Relaxed structures from a DFT study of a Si dangling bond (backed by three Si) near the interface of Si2N2O on Si(001)

They can include metastable forms and reference structures, such as a clean host or a free molecule. Learned potentials proposed many of the starting structures, and made any amorphous part.

A reaction's end (H9N50O25Si161, charge -1), relaxed in HSE06:
245
Lattice="11.5491 0 0 0 11.5491 0 -0.0578 0.2343 28.0609" pbc="T T T"
O 7.347 7.497 0.083
N 11.323 0.224 0.167
N 3.487 3.321 0.372
Si 6.538 11.501 0.675
Si 9.193 3.943 0.758
Si 1.372 0.323 0.9
Si 5.107 3.69 0.907
Si 5.892 7.626 0.86
Si 1.364 7.749 0.915
Si 9.7 0.118 0.992
Si 10.488 7.798 1.036
Si 2.057 4.008 1.141
H 7.772 4.09 1.436
Si 1.899 9.796 2.043
Si 5.834 1.821 2.112
Si 9.697 5.846 2.108
Si 5.973 9.646 2.097
Si 9.56 2.09 2.235
Si 5.64 5.694 2.175
Si 9.763 9.685 2.253
Si 1.68 2.075 2.422
Si 1.943 5.97 2.37
Si 7.695 5.829 3.433
Si 3.908 9.757 3.377
Si 3.824 1.908 3.479
Si 7.662 1.984 3.579
Si 11.511 5.801 3.625
Si 7.796 9.616 3.577
Si 0.098 9.75 3.623
Si 11.367 2.035 3.744
Si 3.865 5.927 3.667
Si 3.841 0.043 4.886
Si 3.852 3.881 4.856
Si 7.69 3.943 4.874
Si 7.701 7.698 4.919
Si 0.009 7.777 4.938
Si 3.884 7.89 4.909
Si 7.707 11.586 4.909
Si 11.528 0.079 5.019
Si 11.498 3.948 5.046
Si 5.764 3.937 6.235
Si 1.941 0.071 6.3
Si 5.77 0.059 6.257
Si 1.949 3.895 6.265
Si 9.555 3.939 6.326
Si 1.949 7.795 6.28
Si 5.785 7.806 6.299
Si 9.619 7.758 6.304
Si 9.588 11.595 6.334
Si 5.774 2.013 7.603
Si 1.954 5.827 7.608
Si 5.747 5.84 7.629
Si 1.94 2 7.65
Si 9.593 2 7.659
Si 9.599 5.84 7.686
Si 1.92 9.703 7.665
Si 5.771 9.725 7.667
Si 9.591 9.68 7.69
Si -0.007 2.003 8.99
Si 3.862 2.025 8.993
Si 7.668 2.008 9.009
Si 0.023 5.8 8.977
Si 3.836 5.818 9.011
Si 7.66 5.834 9.023
Si -0.005 9.693 9.022
Si 3.845 9.72 9.029
Si 7.669 9.723 9.055
Si 0.016 7.721 10.319
Si 3.836 7.755 10.331
Si -0.006 0.098 10.361
Si 3.849 0.132 10.37
Si 7.669 0.122 10.407
Si 0.005 3.9 10.395
Si 3.828 3.906 10.416
Si 7.671 3.903 10.41
Si 7.653 7.764 10.357
Si 9.623 7.728 11.633
Si 9.624 0.108 11.725
Si 1.922 0.167 11.723
Si 5.729 7.728 11.708
Si 1.926 7.758 11.693
Si 5.738 0.132 11.776
Si 1.903 3.899 11.814
Si 5.743 3.883 11.791
Si 9.622 3.894 11.761
Si 9.634 9.656 12.945
Si 1.913 9.743 12.951
Si 5.702 9.678 12.987
Si 5.753 5.819 13.113
Si 1.928 5.873 13.115
Si 9.582 5.86 13.056
Si 9.664 1.982 13.177
Si 1.895 1.997 13.262
Si 5.728 2.013 13.257
Si 7.676 9.545 14.202
Si 3.778 9.698 14.339
Si 0.008 9.826 14.279
Si 11.498 5.993 14.389
Si 7.74 1.942 14.527
Si 3.857 5.803 14.508
Si 7.682 5.781 14.465
Si -0.027 2.039 14.692
Si 3.794 1.985 14.709
Si 7.662 11.368 15.593
Si 3.777 7.805 15.721
Si 7.603 7.754 15.729
Si -0.019 8 15.669
Si 0.001 4.191 15.849
Si 7.819 3.895 15.9
Si 3.799 11.438 15.911
Si 11.442 11.491 15.944
Si 3.809 4.004 16.082
Si 9.556 8.228 16.912
Si 5.849 10.688 16.896
Si 1.854 7.864 17.087
Si 5.655 8.172 17.058
Si 5.896 3.666 17.228
Si 9.365 11.12 17.167
Si 9.732 4.43 17.312
Si 1.799 4.643 17.327
Si 1.832 11.101 17.265
O 9.286 1 18.008
N 1.687 6.302 18.029
N 1.907 9.442 17.983
N 9.103 9.593 18.049
N 6.084 2.19 18.258
H 10.053 3.358 18.275
O 5.328 7.251 18.417
O 1.499 3.491 18.477
Si 9.772 6.589 18.465
N 1.939 0.654 18.61
N 6.307 4.684 18.624
Si 6.152 0.494 18.729
N 8.264 7.163 19.088
Si 1.732 2.204 19.423
Si 5.503 5.97 19.422
Si 8.847 1.453 19.491
Si 6.643 3.254 19.504
Si 8.303 8.857 19.478
N 11.022 7.037 19.646
N 4.856 11.21 19.603
Si 3.315 0.338 19.72
Si 1.118 6.548 19.686
Si 1.657 9.447 19.688
N 7.49 0.481 19.877
H 7.904 6.685 19.907
O 6.82 9.395 19.932
N 3.374 2.048 19.966
N 8.244 3.012 19.96
N 4.112 5.127 19.998
O 0.08 9.643 20.026
N 2.107 7.903 20.339
O 10.124 1.167 20.441
N 2.519 10.619 20.611
Si 4.122 3.409 20.665
Si 10.848 8.394 20.723
O 5.712 3.112 20.839
N 1.349 5.297 20.774
O 6.266 6.479 20.822
Si 5.515 10.017 20.755
N 0.809 2.483 20.931
N 9.232 8.794 20.938
Si 3 5.468 21.242
N 4.728 8.594 21.429
Si 7.485 0.34 21.596
Si 10.845 2.064 21.59
Si 8.433 3.258 21.678
O 10.043 3.489 21.771
Si 1.349 3.887 21.795
Si 3.077 8.132 21.807
N 3.067 3.876 21.88
N 6.016 11.146 21.993
H 7.696 4.435 22.112
Si 5.903 7.452 22.104
O -0.032 8.184 22.188
Si 2.41 10.776 22.288
N 8.705 10.979 22.333
N 8.036 1.768 22.483
N 3.058 6.581 22.509
Si 8.684 9.296 22.48
O 3.598 0.19 22.703
N 7.169 8.472 22.739
O 1.073 11.436 22.846
N 2.586 9.255 22.991
Si 5.11 0.333 23.225
N 10.744 1.419 23.206
Si 9.133 0.715 23.409
N 5.133 2.042 23.395
N 0.798 4.257 23.415
H 6.008 2.539 23.471
N 5.371 6.399 23.457
H 6.797 8.795 23.631
Si 11.086 8.066 23.75
Si 0.8 1.094 23.899
O 7.934 6.03 23.873
N 10.514 6.498 23.938
N 9.733 9.133 23.908
N 2.161 2.155 23.976
Si 3.767 5.974 23.991
Si 3.828 2.611 24.316
Si 11.303 5.092 24.393
N 3.463 4.325 24.459
Si 6.507 5.95 24.603
Si 1.847 3.722 24.726
Si 2.174 9.338 24.65
Si 9.201 5.923 24.829
N 0.869 8.186 24.844
N 5.358 11.339 24.813
H 1.733 10.669 24.936
N 8.515 11.57 24.898
N 9.878 4.344 24.99
H 5.129 10.402 25.111
O 6.454 4.437 25.164
Si 9.194 10.039 25.277
O 0.545 0.686 25.445
N 3.209 6.803 25.396
N 0.729 5.456 25.817
O 6.434 7.079 25.777
O 3.423 9.302 25.757
Si 1.514 6.947 25.866
N 4.093 2.063 25.974
Si 5.384 0.957 26.07
N 6.828 1.923 26.102
O 8.059 9.18 26.075
O 8.92 6.694 26.23
N 9.785 1.74 26.315
O 10.388 10.489 26.289
Si 8.246 0.992 26.367
N 1.589 3.202 26.373
Si 9.749 3.447 26.447
Si 10.957 0.478 26.546
Si 6.822 3.595 26.53
Si 7.695 7.698 26.591
Si 3.532 7.942 26.659
Si 2.917 2.422 27.166
N 8.316 3.883 27.229
Si 0.711 4.376 27.289
N 1.974 7.639 27.389
O 5.733 4.179 27.532
O 5.437 11.656 27.467
N 10.688 4.039 27.719
O 4.699 8.015 27.736
H 10.022 8.157 27.683
O 2.408 0.992 27.808
N 8.134 0.306 28.006

A reaction's end (H9N50O25Si161, charge -1), relaxed in HSE06:
245
Lattice="11.5491 0 0 0 11.5491 0 -0.0578 0.2343 28.0609" pbc="T T T"
O 7.284 7.749 0.089
N 11.326 0.208 0.165
H 7.15 5.278 0.32
N 3.494 3.312 0.384
H 7.713 5.647 0.635
Si 9.512 3.901 0.74
Si 10.357 7.779 0.729
Si 6.543 11.502 0.678
Si 1.376 0.304 0.902
Si 1.236 7.744 0.888
Si 5.836 7.721 0.877
Si 9.7 0.047 0.991
Si 5.085 3.688 0.953
Si 2.072 4.014 1.16
Si 1.861 9.769 2.028
Si 5.816 1.812 2.137
Si 9.66 5.916 2.071
Si 5.929 9.694 2.138
Si 9.537 2.03 2.244
Si 5.586 5.747 2.181
Si 9.757 9.57 2.183
Si 1.661 2.068 2.414
Si 1.907 5.994 2.353
Si 7.665 5.82 3.439
Si 3.855 9.769 3.385
Si 3.796 1.911 3.494
Si 7.805 9.614 3.548
Si 7.641 1.987 3.599
Si 11.47 5.769 3.591
Si 0.051 9.729 3.586
Si 3.815 5.933 3.676
Si 11.355 2.028 3.753
Si 3.81 0.045 4.899
Si 3.832 3.886 4.862
Si 7.673 3.946 4.892
Si 7.68 7.706 4.904
Si 11.525 7.758 4.9
Si 3.854 7.897 4.911
Si 7.703 11.57 4.903
Si 11.507 0.052 5.002
Si 11.483 3.943 5.046
Si 5.756 0.057 6.247
Si 5.743 3.933 6.242
Si 1.911 0.07 6.302
Si 1.93 3.887 6.27
Si 9.545 3.934 6.332
Si 9.602 7.749 6.289
Si 1.91 7.786 6.264
Si 5.764 7.802 6.289
Si 9.579 11.592 6.332
Si 5.761 2.005 7.603
Si 1.935 5.826 7.604
Si 5.732 5.84 7.628
Si 1.922 1.995 7.654
Si 9.579 1.994 7.661
Si 9.584 5.84 7.683
Si 1.894 9.694 7.654
Si 5.759 9.721 7.657
Si 9.575 9.672 7.68
Si 3.849 2.019 8.991
Si 7.655 2.004 9.01
Si 11.527 2.002 8.993
Si 0.008 5.8 8.976
Si 3.819 5.817 9.006
Si 7.646 5.832 9.021
Si 3.826 9.714 9.015
Si 7.655 9.719 9.048
Si 11.526 9.69 9.019
Si 0.003 7.72 10.318
Si 3.824 7.753 10.325
Si -0.019 0.094 10.36
Si 3.837 0.124 10.363
Si 7.658 0.116 10.403
Si -0.008 3.9 10.395
Si 3.816 3.904 10.41
Si 7.659 3.901 10.408
Si 7.642 7.763 10.353
Si 9.612 7.728 11.631
Si 9.613 0.105 11.724
Si 1.912 0.164 11.719
Si 5.718 7.727 11.703
Si 1.917 7.758 11.689
Si 5.726 0.127 11.769
Si 1.893 3.898 11.81
Si 5.731 3.882 11.787
Si 9.61 3.893 11.76
Si 1.907 9.741 12.949
Si 9.626 9.654 12.945
Si 5.695 9.676 12.984
Si 5.745 5.819 13.109
Si 1.922 5.872 13.111
Si 9.573 5.86 13.055
Si 5.718 2.01 13.25
Si 9.655 1.981 13.175
Si 1.888 1.996 13.257
Si 7.667 9.545 14.201
Si 3.773 9.697 14.337
Si 0.002 9.825 14.276
Si 11.493 5.993 14.385
Si 7.731 1.943 14.523
Si 3.851 5.804 14.505
Si 7.673 5.782 14.463
Si 3.788 1.984 14.704
Si 11.516 2.038 14.687
Si 7.656 11.369 15.59
Si 3.776 7.805 15.721
Si 7.597 7.755 15.728
Si -0.021 7.998 15.666
Si 0.001 4.19 15.844
Si 7.813 3.896 15.896
Si 3.795 11.438 15.908
Si 11.44 11.491 15.941
Si 3.808 4.004 16.078
Si 9.553 8.229 16.903
Si 5.845 10.69 16.895
Si 1.853 7.865 17.084
Si 5.652 8.174 17.062
Si 5.895 3.671 17.229
Si 9.364 11.122 17.161
Si 9.729 4.43 17.304
Si 1.801 4.642 17.321
Si 1.83 11.101 17.264
O 9.288 1.004 18.002
N 1.694 6.3 18.024
N 1.907 9.443 17.983
N 9.103 9.594 18.042
N 6.085 2.196 18.258
H 10.049 3.359 18.267
O 5.331 7.258 18.427
O 1.502 3.495 18.475
Si 9.772 6.588 18.453
N 1.944 0.657 18.607
N 6.307 4.69 18.626
Si 6.157 0.498 18.726
N 8.266 7.162 19.087
Si 1.737 2.207 19.42
Si 5.505 5.975 19.43
Si 8.851 1.462 19.484
Si 6.644 3.259 19.504
Si 8.307 8.857 19.471
N 11.029 7.035 19.627
N 4.864 11.213 19.605
Si 3.322 0.341 19.715
Si 1.127 6.548 19.681
Si 1.668 9.446 19.689
N 7.496 0.488 19.871
H 7.913 6.685 19.91
O 6.828 9.399 19.932
N 3.378 2.05 19.965
N 8.246 3.02 19.959
N 4.114 5.129 19.999
O 0.094 9.639 20.04
N 2.122 7.901 20.335
O 10.129 1.178 20.434
N 2.532 10.621 20.608
Si 4.123 3.412 20.665
Si 10.853 8.382 20.713
O 5.714 3.116 20.841
N 1.353 5.308 20.782
O 6.263 6.478 20.838
Si 5.525 10.02 20.758
N 0.814 2.491 20.927
N 9.241 8.797 20.925
Si 3.007 5.472 21.247
N 4.74 8.6 21.442
Si 7.496 0.347 21.589
Si 10.852 2.071 21.584
Si 8.44 3.266 21.675
O 10.049 3.497 21.77
Si 1.35 3.893 21.792
Si 3.088 8.134 21.806
N 3.067 3.878 21.88
N 6.029 11.152 21.991
H 7.705 4.443 22.121
Si 5.915 7.454 22.125
O -0.032 8.127 22.171
Si 2.422 10.779 22.285
N 8.72 10.987 22.319
N 8.047 1.775 22.479
N 3.086 6.585 22.511
Si 8.698 9.303 22.465
N 7.187 8.477 22.739
O 3.615 11.725 22.723
O 1.088 11.455 22.831
N 2.576 9.254 22.982
Si 5.129 0.333 23.229
N 10.757 1.428 23.202
Si 9.147 0.721 23.397
N 5.152 2.043 23.398
N 0.791 4.254 23.42
H 6.029 2.54 23.452
N 5.393 6.414 23.504
Si 11.088 8.048 23.735
H 6.844 8.775 23.651
Si 0.818 1.106 23.892
O 7.938 6.067 23.911
N 9.761 9.141 23.875
N 2.184 2.162 23.965
Si 3.781 5.99 24.007
N 10.504 6.489 23.973
Si 3.849 2.617 24.317
Si 11.29 5.078 24.407
N 3.485 4.334 24.453
Si 2.156 9.336 24.639
Si 1.87 3.726 24.708
Si 6.525 5.987 24.67
N 0.867 8.173 24.823
N 5.396 11.349 24.818
Si 9.194 5.939 24.881
H 1.685 10.658 24.916
N 8.537 11.572 24.883
N 9.86 4.347 25.037
H 5.188 10.408 25.12
Si 9.232 10.043 25.246
O 6.543 4.481 25.27
O 0.574 0.716 25.446
N 3.203 6.811 25.408
N 0.736 5.45 25.813
O 6.44 7.117 25.84
O 3.391 9.317 25.756
Si 1.501 6.954 25.865
N 4.12 2.069 25.974
O 8.083 9.195 26.013
Si 5.415 0.972 26.068
N 6.87 1.933 26.11
N 9.806 1.719 26.309
O 8.89 6.681 26.292
O 10.43 10.488 26.251
Si 8.267 0.967 26.363
N 1.64 3.206 26.358
Si 10.988 0.467 26.542
Si 9.768 3.407 26.459
Si 6.888 3.582 26.605
Si 7.714 7.762 26.636
Si 3.492 7.964 26.673
Si 2.942 2.409 27.168
Si 0.806 4.391 27.267
N 8.381 3.815 27.377
N 1.938 7.64 27.387
O 5.447 11.676 27.467
O 5.771 4.124 27.596
N 10.793 3.977 27.694
O 2.413 0.989 27.81
O 4.64 8.059 27.762
N 8.138 0.286 27.997
